Relaxed structures from a DFT study of the reaction O-H* + Hf(NEtMe)4 → O-Hf(NEtMe)3* + HNEtMe (first ligand exchange) on hydroxylated wurtzite ZnO(10-10), with 3.0 terminal OH, 3.0 bridging OH and 3.0 H2O per nm²

They can include metastable forms and reference structures, such as a clean host or a free molecule. Learned potentials proposed many of the starting structures, and made any amorphous part.

A slab (C12H64HfN4O80Zn64), relaxed in r2SCAN+rVV10 with the first 88 atoms held:
225
Lattice="12.9027 0 0 0 10.3924 0 0 0 32.5" pbc="T T F"
H 1.854 4.167 6.003
H 8.318 4.17 6.008
H 1.847 9.373 6
H 8.319 9.37 6.008
H 6.069 4.037 6.57
H 12.515 4.037 6.569
H 6.075 9.238 6.571
H 12.517 9.236 6.568
O 1.286 4.003 6.761
O 5.088 4.026 6.765
O 7.744 4.007 6.762
O 11.533 4.026 6.764
O 1.282 9.206 6.76
O 5.092 9.226 6.764
O 7.747 9.205 6.763
O 11.533 9.224 6.76
H 4.942 3.122 7.176
H 11.389 3.121 7.174
H 4.946 8.321 7.171
H 11.388 8.32 7.169
H 1.544 2.453 7.562
H 7.999 2.456 7.565
H 1.546 7.647 7.561
H 8.002 7.651 7.565
O 4.84 1.925 8.349
O 11.291 1.925 8.347
Zn 1.596 5.087 8.326
Zn 8.048 5.091 8.327
O 4.841 7.121 8.347
O 11.292 7.121 8.347
Zn 1.595 10.286 8.326
Zn 8.048 10.287 8.33
Zn 4.858 0.016 8.388
Zn 11.307 0.016 8.384
O 1.598 1.899 8.387
O 8.049 1.902 8.389
Zn 4.857 5.212 8.388
Zn 11.308 5.212 8.388
O 1.599 7.095 8.386
O 8.051 7.097 8.39
Zn 3.285 2.573 9.286
Zn 6.37 2.577 9.334
Zn 9.738 2.574 9.289
Zn 12.822 2.575 9.333
O 3.223 4.545 9.29
O 9.675 4.546 9.292
Zn 3.287 7.769 9.285
Zn 6.372 7.772 9.333
Zn 9.739 7.77 9.288
Zn 12.823 7.772 9.332
O 3.223 9.742 9.289
O 9.676 9.742 9.292
O 0.008 4.541 9.365
O 6.46 4.542 9.366
O 0.007 9.737 9.365
O 6.46 9.737 9.367
O 3.217 1.942 11.145
O 9.669 1.943 11.146
O 3.217 7.139 11.144
O 9.669 7.139 11.147
O 0 1.941 11.18
O 6.451 1.942 11.181
Zn 0.002 5.164 11.217
Zn 3.221 5.161 11.169
Zn 6.453 5.164 11.218
Zn 9.673 5.161 11.171
O 0 7.138 11.18
O 6.451 7.138 11.181
Zn 0.001 10.359 11.217
Zn 3.221 10.357 11.169
Zn 6.452 10.36 11.218
Zn 9.673 10.357 11.171
Zn 1.617 2.58 12.08
Zn 4.825 2.575 12.082
Zn 8.068 2.58 12.08
Zn 11.278 2.576 12.082
O 1.624 4.546 12.136
O 4.824 4.545 12.131
O 8.075 4.546 12.136
O 11.277 4.545 12.132
Zn 1.617 7.776 12.079
Zn 4.826 7.771 12.081
Zn 8.068 7.777 12.08
Zn 11.279 7.772 12.082
O 1.623 9.742 12.136
O 4.824 9.74 12.131
O 8.075 9.743 12.136
O 11.276 9.74 12.132
O 8.051 7.154 13.942
O 1.606 1.964 13.954
O 4.837 1.967 13.96
O 8.047 1.965 13.952
O 11.292 1.959 13.955
Zn 1.621 5.193 13.991
Zn 4.836 5.176 13.995
Zn 8.046 5.187 13.992
Zn 11.289 5.185 13.979
O 4.833 7.149 13.956
O 1.615 7.161 13.959
O 11.296 7.156 13.954
Zn 1.617 10.385 13.988
Zn 4.839 10.385 13.981
Zn 8.057 10.39 13.986
Zn 11.288 10.38 13.981
Zn 3.219 2.604 14.884
Zn 6.448 2.585 14.922
Zn 9.666 2.58 14.876
Zn 12.901 2.576 14.905
O 0.005 4.553 14.915
O 3.215 4.577 14.948
O 6.449 4.559 14.941
O 9.671 4.551 14.892
Zn 0.004 7.779 14.898
Zn 3.231 7.761 14.918
Zn 6.446 7.775 14.902
Zn 9.662 7.78 14.864
O 3.226 9.736 14.894
O 0.001 9.755 14.913
O 6.453 9.755 14.914
O 9.67 9.753 14.901
O 3.208 1.95 16.722
O 9.661 1.962 16.727
Zn 9.73 5.185 16.733
O 9.665 7.149 16.707
Zn 3.314 10.374 16.73
Zn 9.74 10.39 16.745
O 6.459 1.945 16.789
O 12.887 1.969 16.787
Zn 3.326 5.209 16.816
Zn 6.36 5.21 16.813
Zn 12.823 5.189 16.756
O 0.003 7.155 16.774
O 3.228 7.169 16.795
O 6.463 7.172 16.757
Zn 6.395 10.364 16.776
Zn 12.827 10.386 16.767
Zn 1.619 2.475 17.743
Zn 4.825 2.615 17.688
Zn 11.261 2.626 17.707
O 1.595 4.509 17.719
O 4.837 4.506 17.743
O 8.069 4.516 17.694
O 11.279 4.539 17.719
Zn 1.636 7.73 17.738
Zn 11.26 7.839 17.651
O 1.617 9.73 17.651
O 8.077 9.697 17.694
O 11.281 9.742 17.723
O 4.839 9.751 17.731
Zn 8.067 2.512 17.762
Zn 8.066 7.677 17.757
Zn 4.871 7.826 17.823
H 8.141 5.08 18.512
H 8.122 10.245 18.519
H 1.663 10.311 18.467
H 1.563 4.944 18.59
H 4.738 0.515 18.849
H 11.168 5.682 18.795
H 11.181 0.531 18.907
H 4.918 5.905 19.142
O 1.904 1.344 19.294
O 4.593 1.411 19.307
O 8.393 1.437 19.333
O 11.033 1.432 19.329
O 8.428 6.62 19.328
O 11.085 6.591 19.251
O 4.972 6.831 19.437
H 3.616 1.415 19.496
H 10.046 1.445 19.513
H 10.121 6.639 19.515
H 0.324 6.833 19.482
O 1.289 6.959 19.504
H 1.301 1.494 20.029
H 2.663 3.758 19.999
H 7.738 6.723 19.992
H 7.822 1.603 20.087
H 0.121 3.36 20.128
H 0.128 8.997 20.139
H 2.44 9.116 20.173
H 3.947 7.286 20.561
H 11.344 8.864 20.642
H 4.046 9.636 20.708
C 2.582 4.171 21.016
C 12.376 8.957 21.012
C 3.136 9.111 21.01
H 3.322 4.988 21.061
C 0.224 3.651 21.192
H 11.494 5.062 21.187
N 1.253 4.646 21.341
N 3.445 7.72 21.402
H 11.012 3.387 21.503
H 12.449 9.931 21.516
H 0.506 2.726 21.731
H 2.939 3.393 21.709
C 11.781 4.137 21.694
Hf 1.465 6.631 21.715
H 2.681 9.654 21.843
H 5.456 5.912 21.853
N 12.729 7.849 21.883
H 5.295 8.387 22.119
H 10.771 7.281 22.386
C 4.484 7.733 22.462
H 11.817 4.334 22.767
C 5.036 6.355 22.758
C 11.695 7.617 22.887
H 4.265 5.697 23.16
H 10.876 9.62 23.183
H 4.057 8.184 23.361
H 5.832 6.43 23.501
H 12.022 6.794 23.529
N 1.76 6.42 23.749
H 2.105 4.374 23.795
C 11.36 8.828 23.756
H 1.739 8.505 24.021
H 12.261 9.242 24.214
C 1.967 5.194 24.504
C 1.791 7.585 24.612
H 10.676 8.535 24.555
H 12.791 4.73 24.893
H 2.898 5.269 25.095
H 2.714 7.623 25.214
H 0.948 7.618 25.316
C 0.822 4.832 25.449
H 1.027 3.882 25.949
H 0.676 5.586 26.223

A slab (C12H64HfN4O80Zn64), relaxed in r2SCAN+rVV10 with the first 88 atoms held:
225
Lattice="12.9027 0 0 0 10.3924 0 0 0 32.5" pbc="T T F"
H 1.854 4.167 6.003
H 8.318 4.17 6.008
H 1.847 9.373 6
H 8.319 9.37 6.009
H 6.069 4.037 6.57
H 12.515 4.037 6.569
H 6.075 9.238 6.571
H 12.516 9.236 6.568
O 1.286 4.004 6.761
O 5.088 4.026 6.765
O 7.744 4.007 6.762
O 11.533 4.026 6.764
O 1.282 9.206 6.76
O 5.092 9.226 6.764
O 7.748 9.205 6.763
O 11.533 9.224 6.76
H 4.942 3.122 7.176
H 11.389 3.121 7.174
H 4.946 8.321 7.171
H 11.388 8.32 7.169
H 1.544 2.453 7.562
H 7.999 2.456 7.565
H 1.546 7.647 7.561
H 8.002 7.651 7.565
O 4.84 1.925 8.349
O 11.291 1.925 8.347
Zn 1.596 5.087 8.326
Zn 8.048 5.091 8.327
O 4.842 7.121 8.347
O 11.292 7.121 8.347
Zn 1.596 10.286 8.326
Zn 8.048 10.287 8.33
Zn 4.858 0.016 8.388
Zn 11.308 0.016 8.384
O 1.598 1.9 8.387
O 8.049 1.902 8.39
Zn 4.858 5.212 8.388
Zn 11.308 5.212 8.388
O 1.599 7.095 8.386
O 8.051 7.097 8.39
Zn 3.285 2.573 9.286
Zn 6.37 2.577 9.334
Zn 9.738 2.574 9.288
Zn 12.822 2.575 9.333
O 3.223 4.545 9.29
O 9.675 4.546 9.292
Zn 3.287 7.769 9.285
Zn 6.372 7.772 9.333
Zn 9.739 7.77 9.288
Zn 12.823 7.772 9.332
O 3.223 9.742 9.289
O 9.676 9.742 9.292
O 0.008 4.541 9.365
O 6.46 4.542 9.366
O 0.007 9.737 9.365
O 6.46 9.737 9.367
O 3.217 1.942 11.145
O 9.669 1.943 11.146
O 3.217 7.139 11.144
O 9.669 7.139 11.147
O 0 1.941 11.18
O 6.451 1.942 11.182
Zn 0.002 5.164 11.217
Zn 3.221 5.161 11.169
Zn 6.453 5.164 11.218
Zn 9.673 5.161 11.171
O 0 7.138 11.18
O 6.451 7.138 11.181
Zn 0.001 10.359 11.217
Zn 3.221 10.357 11.169
Zn 6.452 10.36 11.218
Zn 9.673 10.357 11.171
Zn 1.617 2.58 12.08
Zn 4.825 2.576 12.082
Zn 8.068 2.58 12.08
Zn 11.278 2.576 12.082
O 1.624 4.546 12.136
O 4.824 4.545 12.131
O 8.075 4.546 12.136
O 11.277 4.545 12.132
Zn 1.617 7.776 12.079
Zn 4.826 7.771 12.081
Zn 8.068 7.777 12.08
Zn 11.279 7.772 12.082
O 1.624 9.742 12.136
O 4.824 9.74 12.131
O 8.075 9.743 12.136
O 11.276 9.74 12.132
O 8.052 7.156 13.948
O 1.598 1.964 13.955
O 4.842 1.962 13.958
O 8.047 1.966 13.955
O 11.294 1.962 13.958
Zn 1.605 5.189 13.989
Zn 4.842 5.183 13.984
Zn 8.059 5.186 13.992
Zn 11.29 5.181 13.986
O 1.594 7.158 13.953
O 4.844 7.156 13.954
O 11.297 7.153 13.954
Zn 1.604 10.387 13.987
Zn 4.842 10.382 13.981
Zn 8.062 10.39 13.987
Zn 11.295 10.382 13.982
Zn 3.218 2.584 14.879
Zn 6.448 2.583 14.921
Zn 9.667 2.583 14.882
Zn 12.899 2.581 14.921
O 0.002 4.559 14.932
O 3.221 4.556 14.903
O 6.45 4.56 14.934
O 9.672 4.555 14.906
Zn 3.217 7.78 14.863
Zn 6.456 7.778 14.906
Zn 9.671 7.78 14.87
Zn 12.895 7.772 14.92
O 0.002 9.75 14.928
O 3.221 9.752 14.898
O 6.454 9.756 14.921
O 9.675 9.753 14.896
Zn 3.298 0.01 16.735
O 3.219 1.973 16.734
O 9.656 1.958 16.729
Zn 3.298 5.177 16.749
O 3.215 7.147 16.712
O 9.668 7.155 16.71
Zn 9.757 10.387 16.743
Zn 6.393 0.007 16.775
O 6.44 1.978 16.803
O 12.896 1.961 16.797
Zn 6.388 5.179 16.8
Zn 9.745 5.19 16.757
Zn 12.823 5.182 16.793
O 6.453 7.155 16.78
O 12.894 7.157 16.803
Zn 12.828 10.382 16.786
Zn 4.826 7.828 17.637
Zn 11.26 2.629 17.706
Zn 4.817 2.651 17.73
O 1.613 4.496 17.69
O 8.069 4.516 17.697
O 11.279 4.536 17.739
Zn 1.62 7.72 17.726
Zn 11.254 7.821 17.716
O 1.624 9.714 17.678
O 4.835 9.732 17.705
O 8.073 9.71 17.666
O 11.283 9.732 17.735
Zn 1.618 2.49 17.771
Zn 8.072 2.519 17.777
O 4.825 4.571 17.766
Zn 8.081 7.699 17.761
H 1.67 5.027 18.522
H 8.118 5.105 18.512
H 1.674 10.268 18.507
H 8.121 10.266 18.49
H 4.74 0.49 18.847
H 11.179 0.535 18.913
H 11.154 5.75 18.948
H 4.732 5.795 18.971
O 1.923 1.383 19.321
O 4.607 1.383 19.296
O 8.373 1.409 19.323
O 11.033 1.438 19.326
O 2.013 6.619 19.275
O 8.356 6.578 19.287
O 10.976 6.653 19.336
H 3.461 6.683 19.398
O 4.524 6.705 19.352
H 3.634 1.397 19.513
H 10.052 1.447 19.522
H 9.975 6.645 19.486
H 6.102 3.693 19.885
H 7.761 6.809 20.044
H 1.345 1.527 20.075
H 7.791 1.561 20.073
H 3.482 3.692 20.083
H 1.643 6.878 20.125
H 3.7 8.943 20.055
H 5.864 8.921 20.057
H 7.589 9.232 20.277
H 2.061 9.078 20.695
C 6.67 8.925 20.798
C 6.101 3.97 20.955
C 3.126 9.019 20.981
H 6.968 4.62 21.115
C 3.715 3.794 21.161
N 4.876 4.632 21.349
N 6.845 7.616 21.419
H 3.38 9.991 21.429
H 3.93 2.772 21.512
H 6.268 3.043 21.53
H 6.443 9.723 21.526
H 2.259 5.346 21.572
H 1.616 3.707 21.68
H 8.849 8.13 21.725
Hf 5.024 6.63 21.805
C 2.492 4.326 21.888
H 8.803 5.678 21.923
N 3.378 7.895 21.866
C 8.025 7.661 22.287
H 1.382 7.62 22.493
C 8.484 6.296 22.765
C 2.378 7.834 22.928
H 2.657 4.337 22.967
H 7.841 8.318 23.152
H 1.867 9.939 23.202
H 7.689 5.778 23.304
H 9.337 6.404 23.439
H 2.621 6.988 23.576
N 5.231 6.337 23.812
C 2.258 9.098 23.777
H 5.219 4.274 23.9
H 5.541 8.409 23.984
H 3.231 9.385 24.181
C 5.276 5.115 24.594
C 5.473 7.519 24.618
H 1.576 8.925 24.612
H 6.248 5.04 25.114
H 3.182 5.066 25.165
H 6.419 7.438 25.177
H 4.675 7.711 25.349
C 4.165 4.987 25.635
H 4.226 4.018 26.137
H 4.234 5.759 26.403

A slab (C9H55HfN3O80Zn64), relaxed in r2SCAN+rVV10 with the first 88 atoms held:
212
Lattice="12.9027 0 0 0 10.3924 0 0 0 32.5" pbc="T T F"
H 1.854 4.167 6.003
H 8.318 4.17 6.008
H 1.847 9.373 6
H 8.319 9.37 6.008
H 6.069 4.037 6.57
H 12.515 4.037 6.569
H 6.075 9.238 6.571
H 12.517 9.236 6.568
O 1.286 4.003 6.761
O 5.088 4.026 6.765
O 7.744 4.007 6.762
O 11.533 4.026 6.764
O 1.282 9.206 6.76
O 5.092 9.226 6.764
O 7.747 9.205 6.763
O 11.533 9.224 6.76
H 4.942 3.122 7.176
H 11.389 3.121 7.174
H 4.946 8.321 7.171
H 11.388 8.32 7.169
H 1.544 2.453 7.562
H 7.999 2.456 7.565
H 1.546 7.647 7.561
H 8.002 7.651 7.565
O 4.84 1.925 8.349
O 11.291 1.925 8.347
Zn 1.596 5.087 8.326
Zn 8.048 5.091 8.327
O 4.841 7.121 8.347
O 11.292 7.121 8.347
Zn 1.595 10.286 8.326
Zn 8.048 10.287 8.33
Zn 4.858 0.016 8.388
Zn 11.307 0.016 8.384
O 1.598 1.899 8.387
O 8.049 1.902 8.389
Zn 4.857 5.212 8.388
Zn 11.308 5.212 8.388
O 1.599 7.095 8.386
O 8.051 7.097 8.39
Zn 3.285 2.573 9.286
Zn 6.37 2.577 9.334
Zn 9.738 2.574 9.289
Zn 12.822 2.575 9.333
O 3.223 4.545 9.29
O 9.675 4.546 9.292
Zn 3.287 7.769 9.285
Zn 6.372 7.772 9.333
Zn 9.739 7.77 9.288
Zn 12.823 7.772 9.332
O 3.223 9.742 9.289
O 9.676 9.742 9.292
O 0.008 4.541 9.365
O 6.46 4.542 9.366
O 0.007 9.737 9.365
O 6.46 9.737 9.367
O 3.217 1.942 11.145
O 9.669 1.943 11.146
O 3.217 7.139 11.144
O 9.669 7.139 11.147
O 0 1.941 11.18
O 6.451 1.942 11.181
Zn 0.002 5.164 11.217
Zn 3.221 5.161 11.169
Zn 6.453 5.164 11.218
Zn 9.673 5.161 11.171
O 0 7.138 11.18
O 6.451 7.138 11.181
Zn 0.001 10.359 11.217
Zn 3.221 10.357 11.169
Zn 6.452 10.36 11.218
Zn 9.673 10.357 11.171
Zn 1.617 2.58 12.08
Zn 4.825 2.575 12.082
Zn 8.068 2.58 12.08
Zn 11.278 2.576 12.082
O 1.624 4.546 12.136
O 4.824 4.545 12.131
O 8.075 4.546 12.136
O 11.277 4.545 12.132
Zn 1.617 7.776 12.079
Zn 4.826 7.771 12.081
Zn 8.068 7.777 12.08
Zn 11.279 7.772 12.082
O 1.623 9.742 12.136
O 4.824 9.74 12.131
O 8.075 9.743 12.136
O 11.276 9.74 12.132
O 1.595 7.158 13.948
O 1.597 1.964 13.952
O 4.844 1.964 13.958
O 8.048 1.963 13.953
O 11.291 1.958 13.957
Zn 1.61 5.191 13.987
Zn 4.844 5.179 13.989
Zn 8.056 5.189 13.992
Zn 11.288 5.182 13.984
O 4.85 7.152 13.953
O 8.051 7.157 13.951
O 11.291 7.154 13.957
Zn 1.605 10.388 13.987
Zn 4.848 10.383 13.983
Zn 8.06 10.387 13.99
Zn 11.288 10.378 13.985
Zn 3.217 2.588 14.874
Zn 6.451 2.585 14.922
Zn 9.665 2.58 14.881
Zn 12.898 2.577 14.914
O 0.003 4.555 14.923
O 3.218 4.559 14.907
O 6.454 4.562 14.942
O 9.671 4.553 14.906
Zn 3.223 7.783 14.854
Zn 6.453 7.773 14.924
Zn 9.665 7.777 14.881
Zn 12.898 7.776 14.908
O 0 9.753 14.927
O 3.221 9.753 14.889
O 6.456 9.752 14.926
O 9.671 9.751 14.908
O 3.203 1.96 16.72
O 9.656 1.954 16.729
O 3.207 7.157 16.697
O 9.665 7.152 16.728
Zn 3.302 10.39 16.731
O 6.452 1.957 16.794
O 12.894 1.964 16.793
Zn 3.309 5.199 16.754
Zn 6.376 5.198 16.81
Zn 9.743 5.188 16.752
Zn 12.828 5.183 16.774
O 0 7.153 16.787
O 6.458 7.168 16.8
Zn 6.393 10.376 16.787
Zn 9.745 10.381 16.757
Zn 12.828 10.383 16.785
Zn 4.816 2.622 17.695
Zn 11.26 2.622 17.702
O 1.616 4.508 17.705
O 4.824 4.522 17.723
O 8.069 4.513 17.707
O 11.286 4.531 17.726
Zn 1.642 7.716 17.699
Zn 4.812 7.837 17.721
Zn 11.269 7.826 17.697
O 1.621 9.72 17.677
O 4.829 9.746 17.716
O 8.072 9.702 17.707
O 11.284 9.733 17.736
Zn 1.619 2.483 17.761
Zn 8.067 2.504 17.772
Zn 8.076 7.692 17.786
H 8.136 5.056 18.536
H 1.672 10.267 18.507
H 8.118 10.254 18.532
H 1.643 4.992 18.552
H 4.733 0.52 18.889
H 11.18 0.535 18.919
H 11.214 5.706 18.871
H 4.625 5.781 18.898
O 1.918 1.405 19.332
O 4.599 1.427 19.307
O 8.384 1.427 19.338
O 11.034 1.44 19.327
O 8.466 6.619 19.34
O 11.097 6.609 19.304
O 4.506 6.697 19.257
O 1.739 6.817 19.437
H 3.628 1.438 19.533
H 10.051 1.453 19.524
H 10.112 6.633 19.511
H 0.917 6.926 19.936
H 1.322 1.544 20.074
H 7.815 1.588 20.096
H 7.953 6.805 20.132
H 6.178 7.923 20.159
H 12.369 8.372 20.588
H 6.072 9.634 20.579
H 6.218 5.361 20.841
H 1.784 9.36 20.84
Hf 3.311 6.922 20.985
C 5.995 8.614 20.983
H 2.486 3.385 21.126
H 12.338 10.065 21.097
C 12.633 9.057 21.399
H 4.847 3.381 21.471
H 1.541 4.837 21.53
N 4.703 8.339 21.584
N 3.635 5.065 21.728
H 6.81 8.499 21.718
C 1.224 9.006 21.72
H 3.543 0.466 21.825
C 2.43 4.253 21.802
C 6.098 5.081 21.891
H 5.274 0.697 22.049
C 4.812 4.297 22.084
N 1.744 7.706 22.106
H 6.961 4.482 22.188
H 12.03 8.782 22.266
C 4.377 0.273 22.503
H 6.089 5.997 22.486
H 1.436 9.743 22.515
H 2.257 3.87 22.819
C 4.515 9.169 22.775
H 4.737 3.956 23.13
H 3.625 8.822 23.304
H 4.191 0.811 23.436
H 0.181 7.047 23.402
C 1.258 7.263 23.396
H 5.368 9.014 23.457
H 1.776 6.351 23.7
H 1.438 8.021 24.176

A slab (C9H55HfN3O80Zn64), relaxed in r2SCAN+rVV10 with the first 88 atoms held:
212
Lattice="12.9027 0 0 0 10.3924 0 0 0 32.5" pbc="T T F"
H 1.854 4.167 6.003
H 8.318 4.17 6.008
H 1.847 9.373 6
H 8.319 9.37 6.008
H 6.069 4.037 6.57
H 12.515 4.037 6.569
H 6.075 9.238 6.571
H 12.517 9.236 6.568
O 1.286 4.003 6.761
O 5.088 4.026 6.765
O 7.744 4.007 6.762
O 11.533 4.026 6.764
O 1.282 9.206 6.76
O 5.092 9.226 6.764
O 7.747 9.205 6.763
O 11.533 9.224 6.76
H 4.942 3.122 7.176
H 11.389 3.121 7.174
H 4.946 8.321 7.171
H 11.388 8.32 7.169
H 1.544 2.453 7.562
H 7.999 2.456 7.565
H 1.546 7.647 7.561
H 8.002 7.651 7.565
O 4.84 1.925 8.349
O 11.291 1.925 8.347
Zn 1.596 5.087 8.326
Zn 8.048 5.091 8.327
O 4.841 7.121 8.347
O 11.292 7.121 8.347
Zn 1.595 10.286 8.326
Zn 8.048 10.287 8.33
Zn 4.858 0.016 8.388
Zn 11.307 0.016 8.384
O 1.598 1.899 8.387
O 8.049 1.902 8.389
Zn 4.857 5.212 8.388
Zn 11.308 5.212 8.388
O 1.599 7.095 8.386
O 8.051 7.097 8.39
Zn 3.285 2.573 9.286
Zn 6.37 2.577 9.334
Zn 9.738 2.574 9.289
Zn 12.822 2.575 9.333
O 3.223 4.545 9.29
O 9.675 4.546 9.292
Zn 3.287 7.769 9.285
Zn 6.372 7.772 9.333
Zn 9.739 7.77 9.288
Zn 12.823 7.772 9.332
O 3.223 9.742 9.289
O 9.676 9.742 9.292
O 0.008 4.541 9.365
O 6.46 4.542 9.366
O 0.007 9.737 9.365
O 6.46 9.737 9.367
O 3.217 1.942 11.145
O 9.669 1.943 11.146
O 3.217 7.139 11.144
O 9.669 7.139 11.147
O 0 1.941 11.18
O 6.451 1.942 11.181
Zn 0.002 5.164 11.217
Zn 3.221 5.161 11.169
Zn 6.453 5.164 11.218
Zn 9.673 5.161 11.171
O 0 7.138 11.18
O 6.451 7.138 11.181
Zn 0.001 10.359 11.217
Zn 3.221 10.357 11.169
Zn 6.452 10.36 11.218
Zn 9.673 10.357 11.171
Zn 1.617 2.58 12.08
Zn 4.825 2.575 12.082
Zn 8.068 2.58 12.08
Zn 11.278 2.576 12.082
O 1.624 4.546 12.136
O 4.824 4.545 12.131
O 8.075 4.546 12.136
O 11.277 4.545 12.132
Zn 1.617 7.776 12.079
Zn 4.826 7.771 12.081
Zn 8.068 7.777 12.08
Zn 11.279 7.772 12.082
O 1.623 9.742 12.136
O 4.824 9.74 12.131
O 8.075 9.743 12.136
O 11.276 9.74 12.132
O 1.597 7.158 13.945
O 1.6 1.964 13.952
O 4.85 1.961 13.957
O 8.048 1.963 13.954
O 11.289 1.959 13.957
Zn 1.613 5.19 13.987
Zn 4.849 5.179 13.988
Zn 8.055 5.191 13.993
Zn 11.281 5.184 13.981
O 4.853 7.152 13.956
O 8.041 7.16 13.957
O 11.284 7.156 13.954
Zn 1.609 10.389 13.986
Zn 4.85 10.381 13.983
Zn 8.057 10.386 13.991
Zn 11.287 10.38 13.984
Zn 3.222 2.584 14.875
Zn 6.452 2.583 14.927
Zn 9.665 2.583 14.882
Zn 12.899 2.576 14.909
O 3.223 4.555 14.898
O 6.457 4.562 14.947
O 9.669 4.557 14.911
O 12.901 4.553 14.907
Zn 3.224 7.781 14.855
Zn 6.445 7.767 14.946
Zn 9.66 7.781 14.879
Zn 12.896 7.782 14.893
O 6.456 9.747 14.931
O 0.002 9.758 14.924
O 3.224 9.751 14.89
O 9.671 9.754 14.91
O 3.214 1.949 16.717
O 9.663 1.965 16.733
Zn 3.316 5.194 16.744
O 3.202 7.153 16.696
O 9.66 7.157 16.728
Zn 3.311 10.381 16.734
Zn 9.75 -0.001 16.757
O 6.455 1.95 16.797
O 12.895 1.967 16.788
Zn 6.378 5.195 16.815
Zn 9.747 5.193 16.758
Zn 12.822 5.188 16.752
O 6.436 7.167 16.833
O 12.894 7.158 16.765
Zn 6.39 10.368 16.792
Zn 12.833 10.389 16.783
Zn 4.819 2.612 17.709
Zn 11.269 2.634 17.706
O 1.613 4.501 17.654
O 4.826 4.514 17.723
O 8.073 4.517 17.714
O 11.292 4.545 17.733
Zn 1.633 7.713 17.691
Zn 11.27 7.839 17.679
O 1.625 9.716 17.681
O 4.832 9.721 17.724
O 8.076 9.71 17.707
O 11.288 9.745 17.736
Zn 1.625 2.488 17.752
Zn 8.07 2.505 17.772
Zn 8.074 7.698 17.786
Zn 4.778 7.813 17.773
H 1.615 5.02 18.486
H 8.142 5.051 18.545
H 1.682 10.259 18.511
H 8.125 10.264 18.53
H 4.729 0.488 18.868
H 11.194 0.551 18.93
H 11.243 5.735 18.88
H 4.613 5.753 18.917
O 1.936 1.441 19.33
O 4.606 1.392 19.301
O 8.393 1.433 19.341
O 11.045 1.455 19.335
O 4.371 6.644 19.282
O 11.137 6.642 19.306
O 8.5 6.653 19.348
O 1.61 6.684 19.359
H 3.633 1.422 19.52
H 10.061 1.466 19.528
H 10.155 6.67 19.522
H 0.742 6.727 19.784
H 1.36 1.6 20.084
H 7.823 1.598 20.097
H 7.993 6.818 20.148
H 1.04 9.255 20.408
H 0.526 4.695 20.456
H 6.165 4.382 20.809
H 6.154 6.137 20.768
Hf 3.114 6.599 20.972
H 5.063 9.826 21.341
H 3.565 2.773 21.436
C 5.917 5.28 21.399
C 0.436 4.863 21.537
C 1.074 9.308 21.5
H 2.849 0.119 21.569
H 5.503 8.13 21.609
N 3.43 8.508 21.614
H 12.346 5.321 21.692
H 12.582 2.854 21.791
N 4.525 5.326 21.809
H 0.418 10.123 21.813
H 5.259 2.588 21.872
H 0.665 8.376 21.897
C 4.797 8.914 21.895
N 1.48 5.781 21.954
C 2.494 9.555 21.984
H 1.425 3.012 22.093
C 0.453 3.495 22.221
C 4.279 2.871 22.258
H 6.59 5.291 22.27
C 4.253 4.295 22.805
H 4.008 2.151 23.035
H 4.953 9.118 22.965
H 2.487 9.689 23.08
H 3.272 4.48 23.243
H 0.258 3.573 23.292
C 1.334 6.189 23.341
H 0.342 6.632 23.528
H 4.987 4.376 23.624
H 2.084 6.945 23.6
H 1.459 5.364 24.056
